Relaxed structures: amorphous W21Te79 oxide

A learned potential made each cell by melting and quenching, and DFT then relaxed it at 0 K.

A cell of the glass, with its volume free (O71Te25W7), relaxed in r2SCAN+rVV10:
103
Lattice="11.6309 0 0 0 11.6309 0 0 0 11.6309" pbc="T T T"
O 0.962 3.486 0.208
Te 4.325 11.226 0.276
O 6.209 0.222 0.489
O 8.351 1.771 0.535
O 4.808 9.345 0.626
O 2.654 5.463 0.712
O 2.481 10.261 0.823
O 10.637 10.408 0.802
O 9.359 4.234 0.893
O 2.249 1.23 1.049
O 11.57 5.871 1.097
O 4.665 6.868 1.289
Te 3.183 8.488 1.279
W 9.843 8.877 1.317
Te 4.418 4.938 1.405
O 6.491 5.291 1.364
Te 6.823 7.233 1.402
O 8.126 9.317 1.545
Te 7.566 0.646 1.782
O 8.763 6.765 1.976
O 4.277 0.172 2.109
Te 9.702 5.187 2.477
Te 2.417 0.388 2.745
O 10.818 8.255 2.776
O 0.515 1.572 3.001
O 6.99 2.101 2.968
O 3.663 9.01 2.992
O 6.467 7.626 3.189
O 9.694 2.744 3.29
O 7.981 4.678 3.373
Te 10.551 0.764 3.534
O 3.102 2.058 3.542
O 11.59 10.647 3.68
O 6.64 11.043 3.985
O 1.446 8.338 4.166
Te 8.137 3.042 4.352
O 3.198 4.695 4.394
Te 11.317 9.002 4.586
Te 2.024 2.817 4.93
Te 3.179 8.625 4.967
O 5.221 6.379 5.105
Te 7.034 7.072 5.115
O 8.908 10.113 5.218
O 2.918 10.459 5.182
O 10.575 1.304 5.307
O 0.157 6.114 5.269
O 5.913 3.782 5.495
O 9.557 4.561 5.466
O 1.757 0.999 5.57
W 7.247 10.675 5.568
W 4.467 4.757 5.705
O 6.506 8.76 5.704
O 7.667 0.721 6.198
O 3.414 3.021 6.211
O 9.385 7.201 6.245
O 0.302 10.086 6.22
W 10.538 5.722 6.399
O 5.461 11.012 6.683
Te 1.726 11.162 6.845
O 2.541 8.367 6.858
O 6.958 6.447 7.127
Te 10.033 0.603 7.256
Te 5.434 1.128 7.378
O 4.05 5.334 7.376
O 11.509 4.519 7.548
O 9.877 2.47 7.561
O 0.273 0.619 7.732
Te 9.888 8.606 7.834
O 11.264 7.219 7.904
O 7.766 10.085 7.877
O 3.688 0.875 8.161
O 9.122 5.117 8.181
Te 1.875 7.411 8.469
Te 5.212 8.581 8.584
Te 2.534 2.577 8.698
W 7.611 6.053 8.817
O 4.383 3.12 8.932
W 10.487 3.694 8.945
O 8.697 7.66 8.933
O 1.296 9.166 8.933
O 6.459 0.86 8.992
O 6.38 4.642 9.031
O 9.198 0.519 9.115
O 3.589 7.96 9.425
Te 4.401 4.947 9.541
O 10.399 9.674 9.48
Te 7.678 11.058 9.488
O 0.013 2.456 9.566
O 2.401 4.431 9.642
O 6.199 7.274 9.571
O 5.527 10.014 9.694
O 9.036 3.234 10.048
O 11.192 4.918 10.154
O 0.831 11.396 10.317
O 2.409 1.738 10.387
O 1.326 6.884 10.483
Te 0.312 9.639 10.596
O 8.082 5.646 10.656
Te 0.748 1.575 11.4
Te 7.842 3.83 11.403
O 4.782 4.129 11.362
W 0.983 5.317 11.435
O 10.097 7.894 11.543

A cell of the glass, with its volume free (O68Te25W6), relaxed in r2SCAN+rVV10:
99
Lattice="11.5746 0 0 0 11.5746 0 0 0 11.5746" pbc="T T T"
O 0.888 5.277 0.166
O 3.937 4.187 0.293
O 11.508 7.774 0.299
O 5.436 1.749 0.459
O 6.891 4.227 0.492
O 8.902 7.483 0.502
O 0.078 10.537 0.472
Te 10.141 9.133 0.763
O 5.624 6.527 0.925
O 5.071 10.13 0.854
Te 6.92 2.613 1.424
O 10.833 3.501 1.381
Te 1.207 0.012 1.516
Te 0.994 6.764 1.617
Te 3.539 3.006 1.827
O 6.783 8.59 1.949
O 2.33 10.202 2.148
O 9.486 0.681 2.169
Te 7.221 6.72 2.248
O 11.188 5.81 2.397
O 5.297 3.272 2.489
O 2.675 4.556 2.592
O 0.374 8.289 2.77
Te 5.498 9.76 2.816
W 10.461 4.119 3.186
O 8.72 4.26 3.196
O 4.202 8.448 3.226
O 0.177 10.889 3.328
O 5.902 6.27 3.575
O 8.488 7.529 3.719
O 10.836 2.483 3.804
Te 1.378 9.496 3.845
O 8.591 10.358 3.814
O 3.215 2.556 3.852
Te 9.691 0.5 3.96
O 2.7 6.54 4.189
O 8.058 1.571 4.444
O 2.786 0.047 4.629
Te 2.656 4.273 4.605
O 6.332 9.119 4.626
O 11.004 4.957 4.736
Te 4.467 6.929 4.705
O 5.443 1.363 4.845
Te 6.839 2.859 5.049
Te 8.173 8.887 4.986
O 4.395 4.883 5.092
O 11.395 8.833 5.305
W 3.764 1.155 5.581
O 8.216 4.095 6.132
O 3.042 2.664 6.27
O 7.156 7.121 6.346
Te 9.886 5.61 6.372
O 2.223 9.299 6.575
O 0.292 11.128 6.574
O 6.61 2.374 6.906
Te 0.37 9.248 7.036
O 4.096 0.174 7.058
O 10.562 3.982 7.107
O 9.507 1.465 7.176
O 0.068 6.212 7.246
Te 0.856 4.415 7.592
O 0.607 2.012 7.656
W 10.964 0.731 7.756
O 7.048 10.503 7.788
O 9.831 10.369 7.86
Te 7.721 3.528 8.027
O 6.411 4.959 7.995
Te 3.65 9.791 7.986
O 8.877 5.725 8.115
W 7.009 6.769 8.082
O 2.569 5.578 8.342
O 8.279 8.231 8.511
O 5.538 7.595 8.583
O 2.263 10.92 8.732
W 8.315 10.068 8.867
O 2.622 8.405 9.004
O 0.347 4.36 9.4
O 8.511 0.346 9.53
O 6.269 2.879 9.502
O 11.153 0.418 9.56
Te 2.154 6.742 9.74
O 4.007 1.581 9.794
O 4.553 10.243 9.794
Te 2.223 0.958 9.857
O 7.484 6.387 10.103
Te 5.906 1.203 10.204
Te 9.353 6.65 10.347
O 10.057 2.608 10.441
O 7.147 9.835 10.517
O 9.768 9.581 10.566
O 3.691 6.619 10.805
Te 5.486 9.038 10.915
Te 9.604 0.867 10.998
O 9.775 5.008 11.084
Te 5.308 5.268 11.127
W 11.434 3.823 11.22
O 1.099 2.539 11.335
O 2.457 0.046 11.492
O 7.789 1.609 11.473

A cell of the glass, with its volume free (O69Te24W7), relaxed in r2SCAN+rVV10:
100
Lattice="11.5255 0 0 0 11.5255 0 0 0 11.5255" pbc="T T T"
O 8.528 4.272 0.31
Te 10.064 7.921 0.566
O 0.029 9.099 0.672
O 2.83 9.389 0.724
Te 4.657 10.735 0.652
O 5.562 5.406 0.835
O 6.391 0.132 1.099
O 2.608 2.919 1.065
O 11.077 6.361 1.096
Te 1.618 1.305 1.205
Te 8.057 10.908 1.566
O 2.085 5.151 1.726
O 7.448 9.085 1.707
O 3.765 0.453 1.779
O 7.989 6.532 1.793
O 11.515 2.147 1.86
Te 8.649 4.752 2.17
Te 1.299 6.804 2.201
O 4.899 9.796 2.373
O 7.023 3.867 2.582
O 9.832 8.316 2.588
O 4.845 2.558 2.927
O 11.491 11.381 3.099
O 2.078 1.575 3.243
Te 5.272 4.417 3.153
Te 7.988 7.932 3.232
O 9.239 1.702 3.31
O 3.071 7.283 3.314
O 5.818 7.424 3.327
W 10.936 1.694 3.618
W 4.388 8.521 3.582
Te 0.773 9.723 3.612
Te 3.863 1.104 3.723
O 2.586 10.098 3.73
O 0.579 6.135 3.798
O 7.1 10.773 3.901
O 11.275 3.379 4.224
O 8.384 5.869 4.152
Te 1.397 4.526 4.876
O 5.775 4.57 4.916
O 3.413 2.432 5.176
O 4.564 9.023 5.228
Te 7.797 0.184 5.316
O 10.961 1.053 5.415
O 0.365 9.765 5.44
O 6.198 1.954 5.531
O 9.302 10.391 5.516
O 8.289 3.629 5.658
O 2.789 5.686 5.86
Te 8.817 5.401 6.003
O 0.065 5.138 6.125
O 7.518 7.812 6.439
W 6.42 3.409 6.497
O 1.482 3.263 6.563
Te 10.685 11.112 6.626
O 1.912 0.405 6.668
O 6.842 10.818 6.729
W 2.919 1.805 6.882
O 4.721 3.807 7.144
O 7.175 5.342 7.064
O 4.952 6.763 7.08
O 4.497 0.949 7.192
O 9.265 0.671 7.546
Te 2.192 8.979 7.499
Te 3.533 5.629 7.589
W 0.012 4.017 7.776
Te 5.262 10.62 7.811
O 9.829 4.558 7.928
W 6.683 7.262 7.867
O 7.027 2.767 8.076
O 2.438 7.212 8.131
O 0.462 9.104 8.207
O 11.344 2.337 8.431
Te 10.033 7.921 8.421
O 6.078 8.829 8.535
O 9.341 9.648 8.496
O 2.681 2.288 8.645
O 0.922 4.921 8.934
O 8.239 7.106 8.929
O 2.959 9.732 9.06
O 5.855 11.505 9.301
Te 8.752 0.091 9.395
Te 0.767 0.797 9.441
O 5.788 6.067 9.472
Te 4.713 2.232 9.8
O 10.578 0.077 9.926
Te 7.85 3.571 10.091
O 10.741 7.54 10.096
O 8.875 2.012 10.194
O 3.878 3.94 10.559
Te 1.636 9.126 10.844
O 1.328 10.972 10.838
O 3.922 1.036 10.944
O 0.895 2.013 10.866
O 6.315 2.766 10.894
O 3.04 6.243 11.074
W 4.915 6.375 11.058
Te 2.157 4.372 11.363
O 8.658 10.548 11.351
O 5.216 8.025 11.455

A cell of the glass, with its volume free (O68Te25W6), relaxed in r2SCAN+rVV10:
99
Lattice="11.5225 0 0 0 11.5225 0 0 0 11.5225" pbc="T T T"
O 9.247 7.909 0.14
O 4.35 1.854 0.216
O 3.36 8.096 0.16
O 9.675 1.749 0.4
W 3.094 6.43 0.505
O 0.433 0.613 0.611
O 11.01 5.782 0.643
Te 1.999 11.151 0.583
O 6.801 6.898 0.72
O 10.053 10.398 0.707
W 8.225 2.72 0.954
O 7.186 9.917 1.156
O 6.85 1.723 1.433
Te 5.883 5.502 1.405
O 1.388 9.684 1.601
O 2.743 0.678 1.949
O 1.818 6.168 1.867
Te 4.766 1.17 2.018
Te 8.813 9.506 2.11
O 4.389 6.429 2.214
O 0.818 3.679 2.307
O 8.768 3.671 2.353
O 11.28 7.782 2.351
Te 0.041 5.551 2.522
O 4.586 2.804 2.817
O 8.807 11.363 2.849
Te 1.076 8.746 3.313
Te 0.89 2.241 3.644
O 7.718 9.336 3.808
O 3.935 9.668 3.828
O 9.071 6.631 3.981
O 0.282 10.426 3.953
O 6.068 11.43 4.049
O 10.587 2.273 4.16
Te 5.053 8.198 4.164
O 1.109 6.113 4.259
O 7.898 1.924 4.489
Te 7.858 11.161 4.528
Te 9.017 3.495 4.564
O 7.03 4.328 4.579
Te 2.808 5.318 4.567
O 3.609 0.687 4.682
O 1.673 3.318 4.935
O 11.219 8.236 4.873
O 3.693 7.101 4.986
Te 5.813 3.029 5.159
W 9.85 7.119 5.456
W 4.574 11.006 5.509
O 5.509 9.148 5.741
O 4.682 4.464 5.783
O 0.691 0.576 5.942
Te 0.339 10.228 5.955
O 10.34 5.58 6.155
O 2.339 5.315 6.433
O 8.57 8.054 6.373
O 9.086 2.978 6.53
O 10.044 10.383 6.519
O 5.631 0.4 6.59
O 3.281 10.444 6.732
O 6.488 3.062 7.049
O 2.16 8.227 7.278
O 10.89 8.041 7.416
Te 3.386 4.095 7.548
Te 7.719 1.705 7.637
Te 1.356 1.23 7.788
Te 5.584 6.818 7.937
W 9.166 9.24 7.949
O 11.091 1.704 8.037
O 7.782 10.304 8.015
Te 10.235 3.687 8.126
Te 0.75 7.136 8.343
O 4.092 5.655 8.379
O 1.198 10.913 8.355
O 8.855 5.133 8.454
Te 2.819 9.537 8.484
O 1.744 4.156 8.693
O 4.803 8.273 8.731
O 8.275 7.814 8.909
O 3.806 0.479 9.034
O 8.844 2.576 8.95
O 6.538 1.525 9.208
O 4.295 3.099 9.42
O 6.464 6.058 9.449
O 10.092 9.781 9.361
O 1.299 8.5 9.561
O 1.531 1.692 9.844
O 10.764 6.777 9.758
Te 8.366 6.203 9.946
W 4.867 1.501 9.952
O 10.987 3.686 10.107
Te 1.299 3.481 10.452
O 8.223 0.01 10.631
O 2.009 5.896 10.721
Te 6.984 10.107 10.761
Te 10.217 0.168 10.9
O 5.538 11.236 10.967
O 7.631 3.874 11.306
O 4.53 5.277 11.52
Te 11.064 7.62 11.475

A cell of the glass, with its volume free (O69Te24W7), relaxed in r2SCAN+rVV10:
100
Lattice="11.5888 0 0 0 11.5888 0 0 0 11.5888" pbc="T T T"
O 8.32 10.678 0.049
O 7.543 5.383 0.081
O 6.415 1.19 0.23
O 3.524 9.574 0.215
O 8.899 1.846 0.339
O 7.993 7.954 0.392
O 2.524 4.447 0.635
O 0.77 10.004 0.698
O 1.233 7.215 0.769
O 3.577 0.597 0.941
W 6.503 6.554 0.863
Te 4.227 3.714 1.067
O 0.12 1.983 1.21
O 5.847 10.196 1.24
Te 0.85 5.443 1.311
O 5.082 5.364 1.371
W 11.281 8.547 1.589
W 4.121 10.683 1.578
Te 7.774 9.935 1.669
Te 7.683 1.908 1.769
O 10.519 6.938 1.76
O 9.963 9.632 2.166
O 7.828 0.125 2.514
O 6.646 7.278 2.561
O 2.529 6.004 2.754
O 3.126 9.701 2.835
Te 10.717 0.913 2.884
O 9.285 2.241 2.903
O 4.101 3.366 2.889
O 7.689 4.481 2.941
O 0.721 8.737 3.083
O 4.83 0.138 3.192
O 1.289 11.57 3.545
O 11.544 2.287 3.904
Te 1.923 2.313 4.215
O 10.145 4.831 4.339
O 6.024 9.538 4.274
Te 1.889 9.958 4.272
O 8.37 8.069 4.387
W 2.505 6.151 4.512
O 10.006 0.105 4.597
W 8.322 4.381 4.555
O 0.594 6.464 4.572
O 1.635 4.148 4.706
Te 6.471 7.624 4.749
O 3.027 7.818 4.757
Te 5.033 3.627 4.911
O 4.175 5.309 4.897
Te 5.262 11.167 4.93
O 7.811 2.803 5.185
O 3.753 2.363 5.335
Te 10.017 8.428 5.25
O 3.513 10.635 5.344
O 7.354 5.682 5.353
Te 11.32 5.223 5.811
O 1.354 1.555 5.914
Te 9.75 1.257 6.138
O 10.259 6.861 6.29
O 2.172 6.065 6.604
O 6.945 8.24 6.552
O 9.443 4.393 6.775
O 9.436 9.278 6.8
O 8.366 0.233 6.859
O 5.238 3.876 6.89
O 10.904 0.009 7.133
O 4.561 7.453 7.106
O 3.628 0.778 7.609
Te 2.697 7.585 7.602
O 5.338 10.184 7.598
Te 1.859 1.396 7.767
O 2.302 3.209 7.978
Te 5.931 8.35 8.192
Te 9.639 10.569 8.2
O 9.987 2.22 8.419
W 5.948 4.265 8.533
O 11.559 4.577 8.531
O 6.444 5.948 8.533
Te 9.514 3.994 8.622
O 7.502 3.349 8.753
O 11.299 9.786 8.847
O 5.823 1.145 9.092
O 2.761 6.522 9.143
Te 4.613 11.268 9.096
O 8.632 8.592 9.236
O 4.032 8.728 9.307
Te 1.502 4.227 9.596
O 4.832 4.041 9.86
O 1.9 11.346 10.029
O 1.597 8.667 10.126
O 6.223 10.468 10.081
O 1.114 2.429 10.206
Te 7.339 0.42 10.361
W 0.629 10.264 10.463
Te 9.24 7.518 10.592
O 10.922 0.184 10.663
Te 3.228 7.859 10.834
Te 10.918 2.063 11.121
O 0.181 4.904 11.191
O 5.503 7.419 11.262
O 10.581 8.706 11.252

A cell of the glass, with its volume free (O68Te25W6), relaxed in r2SCAN+rVV10:
99
Lattice="11.4486 0 0 0 11.4486 0 0 0 11.4486" pbc="T T T"
O 8.334 3.191 0.376
O 8.54 8.887 0.361
Te 9.92 11.016 0.485
O 0.02 0.705 0.617
W 7.125 8.022 0.919
O 5.626 9.039 0.971
O 1.815 6.105 1.109
O 7.29 6.26 1.167
O 3.786 10.668 1.299
Te 1.847 11.341 1.283
O 4.552 3.184 1.427
Te 10.324 3.174 1.478
Te 5.858 4.615 1.525
O 10.749 9.659 1.643
O 4.565 5.941 1.911
O 3.336 8.21 1.897
O 2.567 1.442 2.187
O 9.557 4.753 2.283
O 9.56 1.784 2.482
O 0.449 3.229 2.619
O 7.674 11.16 2.595
Te 2.749 6.547 2.673
Te 4.472 9.53 2.659
Te 7.148 1.522 2.83
O 7.328 8.342 2.793
O 5.268 1.015 2.915
O 9.91 7.423 2.917
O 1.104 8.076 2.999
W 3.811 2.405 3.25
W 10.969 8.777 3.311
O 2.79 3.887 3.418
O 2.964 10.253 3.789
O 0.174 10.658 3.839
O 5.34 3.539 3.94
O 0.222 5.545 3.948
O 7.678 4.613 4.031
Te 9.677 5.436 4.089
Te 7.431 9.689 4.09
O 4.462 7.754 4.311
O 9.277 9.701 4.266
Te 0.706 3.68 4.458
Te 10.587 0.526 4.673
O 0.632 1.633 4.727
O 7.344 1.683 4.698
O 3.522 1.689 4.847
O 10.211 3.669 4.804
Te 6.59 3.887 5.344
O 11.202 8.284 5.253
O 7.078 8.103 5.395
Te 2.887 10.816 5.617
O 5.626 5.609 5.794
Te 5.361 7.509 5.917
O 4.65 10.407 6.04
O 2.059 9.155 6.277
O 11.14 11.16 6.354
O 1.745 6.602 6.57
W 0.703 7.968 6.77
O 8.553 5.042 6.905
Te 7.029 11.38 6.857
O 4.677 3.344 7.244
Te 2.785 4.416 7.19
O 10.648 6.705 7.272
O 8.712 0.763 7.401
O 10.899 2.092 7.647
O 0.857 4.483 7.717
O 9.46 9.676 7.699
O 6.24 1.296 7.864
Te 4.19 1.669 7.934
O 2.402 2.649 8.014
O 7.874 7.338 8.028
Te 10.433 0.172 8.069
O 6.798 9.993 8.107
W 9.328 5.873 8.222
O 2.383 10.966 8.36
O 0.518 8.693 8.536
O 3.389 5.319 8.701
Te 0.312 3.21 9.011
O 3.705 8.598 9.012
Te 8.328 8.941 9.001
O 10.23 4.491 9.125
O 7.937 5.287 9.629
Te 6.208 5.974 9.573
O 9.821 7.434 9.59
W 3.079 10.057 9.689
O 4.479 2.222 9.759
O 1.187 6.612 9.835
O 4.719 10.966 10.069
O 9.367 1.142 10.179
Te 7.918 2.347 10.224
Te 0.071 8.168 10.394
O 10.516 10.096 10.388
O 6.498 7.591 10.489
O 1.659 4.077 10.614
Te 2.596 5.658 10.663
O 1.769 9.436 10.839
O 5.609 4.825 11.002
O 2.541 0.518 11.052
O 6.713 1.107 11.067
Te 4.689 1.029 11.279
